Relaxed crystal structures

KHg2(SO3)Cl3 (Cmc21), relaxed in HSE06+D3:
{"group": "Cmc2_1", "cell": {"a": 5.883, "b": 21.63, "c": 6.738}, "sites": [["K", "4a", 0, 0.2381, 0], ["Hg", "4a", 0, 0.0602, 0.4682], ["Hg", "4a", 0, 0.4, 0.3616], ["S", "4a", 0, 0.1671, 0.5492], ["Cl", "4a", 0, 0.0494, 0.9431], ["Cl", "4a", 0, 0.3471, 0.6569], ["Cl", "4a", 0, 0.4619, 0.0801], ["O", "4a", 0, 0.2049, 0.3715], ["O", "8b", 0.2052, 0.1771, 0.6698]]}

HgSO4 (Pmn21), relaxed in HSE06+D3:
{"group": "Pmn2_1", "cell": {"a": 6.57, "b": 4.776, "c": 4.83}, "sites": [["Hg", "2a", 0, 0.1712, 0.49], ["S", "2a", 0, 0.6736, 0.0029], ["O", "2a", 0, 0.7116, 0.7017], ["O", "2a", 0, 0.3714, 0.0592], ["O", "4b", 0.1782, 0.8104, 0.134]]}

Hg2SO4 (P2/c), relaxed in HSE06+D3:
{"group": "P2/c", "cell": {"a": 6.251, "b": 4.453, "c": 8.46, "beta": 92.68}, "sites": [["Hg", "4g", 0.1904, 0.0668, 0.9707], ["S", "2f", 0.5, 0.4324, 0.75], ["O", "4g", 0.4949, 0.2309, 0.8927], ["O", "4g", 0.3034, 0.6062, 0.7381]]}

HgS2O7 (C2/c), relaxed in HSE06+D3:
{"group": "C2/c", "cell": {"a": 6.991, "b": 16.609, "c": 9.885, "beta": 149.42}, "sites": [["Hg", "4e", 0, 0.4877, 0.25], ["S", "8f", 0.3499, 0.1325, 0.3861], ["O", "4e", 0, 0.1742, 0.25], ["O", "8f", 0.495, 0.1933, 0.3912], ["O", "8f", 0.5987, 0.1042, 0.6442], ["O", "8f", 0.1773, 0.0628, 0.2091]]}

HgS2O7 (P21/c), relaxed in HSE06+D3:
{"group": "P2_1/c", "cell": {"a": 5.016, "b": 15.793, "c": 7.187, "beta": 108.1}, "sites": [["Hg", "4e", 0.2866, 0.1513, 0.022], ["S", "4e", 0.3185, 0.5625, 0.7347], ["S", "4e", 0.2952, 0.673, 0.0467], ["O", "4e", 0.3051, 0.6482, 0.2449], ["O", "4e", 0.0359, 0.7092, 0.934], ["O", "4e", 0.1553, 0.6316, 0.6161], ["O", "4e", 0.3133, 0.58, -0.0461], ["O", "4e", 0.5493, 0.7159, 0.0462], ["O", "4e", 0.8055, 0.5196, 0.3031], ["O", "4e", 0.6056, 0.5693, 0.7363]]}

HgSeSO7 (P21/c), relaxed in HSE06+D3:
{"group": "P2_1/c", "cell": {"a": 5.153, "b": 15.84, "c": 7.368, "beta": 108.98}, "sites": [["Hg", "4e", 0.2857, 0.1489, 0.0122], ["S", "4e", 0.3143, 0.561, 0.737], ["Se", "4e", 0.2861, 0.6733, 0.0579], ["O", "4e", 0.2995, 0.6407, 0.2709], ["O", "4e", 0.0019, 0.7127, 0.9295], ["O", "4e", 0.1501, 0.6317, 0.6294], ["O", "4e", 0.3154, 0.5735, 0.9529], ["O", "4e", 0.568, 0.7218, 0.0749], ["O", "4e", 0.8075, 0.5206, 0.3096], ["O", "4e", 0.5929, 0.5692, 0.7379]]}

HgSeSO7 (Pc), relaxed in HSE06+D3:
{"group": "Pc", "cell": {"a": 5.089, "b": 15.919, "c": 7.418, "beta": 108.39}, "sites": [["Hg", "2a", 0.7143, 0.6011, 0.9878], ["Se", "2a", 0.3181, 0.3039, 0.7468], ["Se", "2a", 0.2837, 0.4223, 0.0737], ["O", "2a", 0.2947, 0.393, 0.2876], ["O", "2a", -0.0042, 0.4589, 0.9435], ["O", "2a", 0.1474, 0.3853, 0.6318], ["O", "2a", 0.3236, 0.3216, 0.9815], ["O", "2a", 0.5663, 0.4715, 0.0887], ["O", "2a", 0.1674, 0.2147, 0.7024], ["O", "2a", 0.6286, 0.309, 0.7377], ["Hg", "2a", 0.2905, 0.9039, 0.0337], ["S", "2a", 0.6824, 0.1827, 0.2797], ["S", "2a", 0.6996, 0.0753, 0.9699], ["O", "2a", 0.6876, 0.1012, 0.7789], ["O", "2a", 0.9566, 0.0399, 0.0797], ["O", "2a", 0.8473, 0.1139, 0.3898], ["O", "2a", 0.6753, 0.1667, 0.0631], ["O", "2a", 0.4497, 0.0315, 0.9694], ["O", "2a", 0.8049, 0.2642, 0.3161], ["O", "2a", 0.4012, 0.1761, 0.2832]]}

Hg2SeS3O14 (Pc), relaxed in HSE06+D3:
{"group": "Pc", "cell": {"a": 5.087, "b": 15.808, "c": 7.287, "beta": 108.57}, "sites": [["Hg", "2a", 0.7143, 0.6015, 0.9878], ["S", "2a", 0.3137, 0.3088, 0.738], ["Se", "2a", 0.2835, 0.4224, 0.0593], ["O", "2a", 0.2934, 0.3904, 0.2744], ["O", "2a", -0.0013, 0.4624, 0.9285], ["O", "2a", 0.153, 0.3805, 0.6294], ["O", "2a", 0.3128, 0.3219, 0.9554], ["O", "2a", 0.5694, 0.4708, 0.0771], ["O", "2a", 0.1856, 0.2278, 0.6905], ["O", "2a", 0.5964, 0.3153, 0.739], ["Hg", "2a", 0.2875, 0.9018, 0.0212], ["S", "2a", 0.6811, 0.1853, 0.2667], ["S", "2a", 0.7013, 0.0765, 0.955], ["O", "2a", 0.6879, 0.1022, 0.7594], ["O", "2a", 0.9594, 0.0406, 0.0655], ["O", "2a", 0.8483, 0.117, 0.3829], ["O", "2a", 0.6822, 0.1689, 0.049], ["O", "2a", 0.4515, 0.0329, 0.9554], ["O", "2a", 0.7985, 0.2681, 0.3039], ["O", "2a", 0.3988, 0.1768, 0.2662]]}

Hg4Se3S5O28 (P1), relaxed in HSE06+D3:
{"group": "P1", "cell": {"a": 5.121, "b": 15.823, "c": 7.328, "alpha": 89.57, "beta": 108.79, "gamma": 89.71}, "sites": [["Hg", "1a", 0.2857, 0.1489, 0.0122], ["Hg", "1a", 0.2967, 0.3487, 0.5167], ["Hg", "1a", 0.7175, 0.8525, 0.9834], ["Hg", "1a", 0.7206, 0.65, 0.4883], ["S", "1a", 0.3231, 0.5611, 0.7389], ["Se", "1a", 0.2919, 0.6743, 0.0575], ["O", "1a", 0.3038, 0.6423, 0.2723], ["O", "1a", 0.0068, 0.7142, 0.9269], ["O", "1a", 0.1583, 0.6321, 0.6288], ["O", "1a", 0.3223, 0.5741, 0.9553], ["O", "1a", 0.575, 0.7225, 0.0739], ["O", "1a", 0.2018, 0.4796, 0.6941], ["O", "1a", 0.6038, 0.569, 0.7404], ["S", "1a", 0.3144, 0.9412, 0.232], ["Se", "1a", 0.2869, 0.8286, 0.5557], ["O", "1a", 0.2983, 0.8611, 0.7689], ["O", "1a", 0.003, 0.7891, 0.4269], ["O", "1a", 0.1544, 0.8698, 0.1257], ["O", "1a", 0.3148, 0.9286, 0.4486], ["O", "1a", 0.5716, 0.7799, 0.5743], ["O", "1a", 0.1857, 0.0223, 0.1823], ["O", "1a", 0.5951, 0.9343, 0.2327], ["S", "1a", 0.6952, 0.4385, 0.2676], ["Se", "1a", 0.7209, 0.3248, 0.9472], ["O", "1a", 0.7129, 0.3574, 0.7338], ["O", "1a", 1.0033, 0.2837, 0.0795], ["O", "1a", 0.8618, 0.3682, 0.3789], ["O", "1a", 0.6947, 0.4249, 0.051], ["O", "1a", 0.4334, 0.2781, 0.9269], ["O", "1a", 0.8138, 0.5204, 0.3101], ["O", "1a", 0.4149, 0.43, 0.2667], ["S", "1a", 0.679, 0.0642, 0.7585], ["S", "1a", 0.7014, 0.1722, 0.4468], ["O", "1a", 0.6844, 0.1464, 0.2521], ["O", "1a", 0.9601, 0.2065, 0.5552], ["O", "1a", 0.8439, 0.1327, 0.8719], ["O", "1a", 0.6797, 0.0798, 0.5418], ["O", "1a", 0.4558, 0.217, 0.4487], ["O", "1a", 0.7992, 0.9817, 0.7996], ["O", "1a", 0.3981, 0.0724, 0.7576]]}

Hg4Se3S5O28 (P1), relaxed in HSE06+D3:
{"group": "P1", "cell": {"a": 10.24, "b": 8.652, "c": 7.472, "alpha": 89.96, "beta": 112.77, "gamma": 89.44}, "sites": [["Hg", "1a", 0.11, 0.25, 0.235], ["S", "1a", 0.2391, 0.5811, 0.0836], ["O", "1a", 0.3517, 0.5765, 1.0129], ["O", "1a", 0.1533, 0.7202, 1.0352], ["O", "1a", 0.1595, 0.4403, 0.0485], ["O", "1a", 0.3166, 0.5986, 0.3172], ["Se", "1a", 0.4315, 0.455, 0.4712], ["O", "1a", 0.3459, 0.295, 0.4386], ["O", "1a", 0.5685, 0.4425, 0.4151], ["O", "1a", 0.4657, 0.5317, 0.6794], ["Hg", "1a", 0.6177, 0.2467, 0.238], ["S", "1a", 0.7434, 0.577, 0.0881], ["O", "1a", 0.8525, 0.5727, 1.0105], ["O", "1a", 0.6586, 0.7165, 1.0462], ["O", "1a", 0.6634, 0.4364, 0.0531], ["O", "1a", 0.826, 0.5914, 0.3216], ["S", "1a", 0.933, 0.4618, 0.4624], ["O", "1a", 0.8556, 0.3196, 0.4365], ["O", "1a", 0.0525, 0.4507, 0.4049], ["O", "1a", 0.9676, 0.5327, 0.6487], ["Hg", "1a", 0.4218, 0.7479, 0.824], ["S", "1a", 0.2929, 0.0825, 0.9715], ["O", "1a", 0.184, 0.0796, 0.0491], ["O", "1a", 0.3786, 0.2192, 0.0153], ["O", "1a", 0.3714, 0.939, 1.0035], ["O", "1a", 0.21, 0.1012, 0.7385], ["Se", "1a", 0.0964, 0.9587, 0.5867], ["O", "1a", 0.1841, 0.7987, 0.6155], ["O", "1a", 0.9618, 0.9448, 0.6477], ["O", "1a", 0.0565, 0.0393, 0.3787], ["Hg", "1a", 0.9185, 0.738, 0.8161], ["S", "1a", 0.7936, 0.0789, 0.9699], ["O", "1a", 0.6837, 0.0771, 0.0462], ["O", "1a", 0.8779, 0.2168, 0.0124], ["O", "1a", 0.872, 0.9359, 1.0022], ["O", "1a", 0.7113, 0.0977, 0.7363], ["Se", "1a", 0.5986, 0.9554, 0.5841], ["O", "1a", 0.6825, 0.7922, 0.6186], ["O", "1a", 0.461, 0.9463, 0.6388], ["O", "1a", 0.5665, 0.032, 0.3756]]}

Hg4Se3S5O28 (P1), relaxed in HSE06+D3:
{"group": "P1", "cell": {"a": 7.47, "b": 11.01, "c": 8.444, "alpha": 91.63, "beta": 109.22, "gamma": 90.22}, "sites": [["Hg", "1a", 0.235, 0.601, 0.756], ["S", "1a", 0.4715, 0.624, 0.242], ["O", "1a", 0.4134, 0.6276, 0.0628], ["O", "1a", 0.6468, 0.5622, 0.3208], ["O", "1a", 0.4675, 0.7403, 0.3259], ["O", "1a", 0.3206, 0.5351, 0.2862], ["S", "1a", 0.1097, 0.5737, 0.2802], ["O", "1a", 0.1206, 0.5971, 0.451], ["O", "1a", 0.0007, 0.4653, 0.2032], ["O", "1a", 0.0596, 0.6785, 0.1762], ["Hg", "1a", 0.8164, 0.1031, 0.7667], ["Se", "1a", 0.5487, 0.1121, 0.3196], ["O", "1a", 0.6766, 0.0451, 0.4848], ["O", "1a", 0.3409, 0.0549, 0.2294], ["O", "1a", 0.5475, 0.2591, 0.3323], ["O", "1a", 0.6604, 0.076, 0.167], ["S", "1a", 0.8884, 0.0871, 0.2201], ["O", "1a", 0.9185, 0.1069, 0.064], ["O", "1a", 0.9566, -0.0279, 0.2953], ["O", "1a", 0.9429, 0.1888, 0.3396], ["Hg", "1a", 0.7797, 0.3763, 0.289], ["Se", "1a", 0.5295, 0.3446, 0.7989], ["O", "1a", 0.5867, 0.3461, 0.9988], ["O", "1a", 0.3325, 0.4102, 0.7038], ["O", "1a", 0.5409, 0.2131, 0.7126], ["O", "1a", 0.6903, 0.4444, 0.7479], ["S", "1a", 0.9024, 0.4076, 0.7587], ["O", "1a", 0.8984, 0.389, 0.5889], ["O", "1a", 1.0114, 0.5144, 0.8425], ["O", "1a", 0.9473, 0.3004, 0.8586], ["Hg", "1a", 0.2107, 0.8682, 0.2771], ["Se", "1a", 0.4827, 0.8579, 0.7296], ["O", "1a", 0.3573, 0.9213, 0.5604], ["O", "1a", 0.691, 0.9144, 0.8183], ["O", "1a", 0.4812, 0.7107, 0.7262], ["O", "1a", 0.3697, 0.9008, 0.8794], ["S", "1a", 0.1423, 0.8921, 0.8258], ["O", "1a", 0.1092, 0.8737, 0.9808], ["O", "1a", 0.0769, 1.0076, 0.7501], ["O", "1a", 0.0852, 0.7904, 0.706]]}

HgSeSO7 (P21), relaxed in r2SCAN:
{"group": "P2_1", "cell": {"a": 5.2, "b": 8.85, "c": 7.589, "beta": 111.78}, "sites": [["Hg", "2a", 0.2031, 0.25, 0.2066], ["S", "2a", 0.4321, 0.5791, 0.0336], ["Se", "2a", 0.8223, 0.4692, 0.4196], ["O", "2a", 0.6522, 0.5718, 0.9582], ["O", "2a", 0.2665, 0.7158, -0.0165], ["O", "2a", 0.277, 0.4398, 0.0063], ["O", "2a", 0.5862, 0.6044, 0.2617], ["O", "2a", 0.6561, 0.3115, 0.406], ["O", "2a", 0.0844, 0.4541, 0.3525], ["O", "2a", 0.9022, 0.5574, 0.6186]]}

HgSeSO7 (P21), relaxed in r2SCAN:
{"group": "P2_1", "cell": {"a": 5.216, "b": 8.896, "c": 7.462, "beta": 112.56}, "sites": [["Hg", "2a", 0.227, 0.25, 0.2424], ["Se", "2a", 0.4181, 0.5642, 0.0105], ["S", "2a", 0.8343, 0.4781, 0.4161], ["O", "2a", 0.6396, 0.5552, 0.9056], ["O", "2a", 0.2382, 0.7175, 0.9731], ["O", "2a", 0.2513, 0.4084, 0.9941], ["O", "2a", 0.6232, 0.5959, 0.2689], ["O", "2a", 0.6837, 0.3398, 0.4115], ["O", "2a", 0.0658, 0.4585, 0.3542], ["O", "2a", 0.9174, 0.5604, 0.5975]]}

HgSeSO7 (P21), relaxed in HSE06+D3:
{"group": "P2_1", "cell": {"a": 5.121, "b": 8.649, "c": 7.516, "beta": 112.72}, "sites": [["Hg", "2a", 0.1903, 0.25, 0.205], ["S", "2a", 0.4514, 0.5872, 0.0626], ["Se", "2a", 0.8373, 0.4588, 0.4447], ["O", "2a", 0.6741, 0.5845, 0.9896], ["O", "2a", 0.2801, 0.7253, 0.0178], ["O", "2a", 0.2939, 0.4449, 0.0278], ["O", "2a", 0.6109, 0.6037, 0.2947], ["O", "2a", 0.6666, 0.2975, 0.408], ["O", "2a", 0.1109, 0.4486, 0.3882], ["O", "2a", 0.9047, 0.5334, 0.653]]}
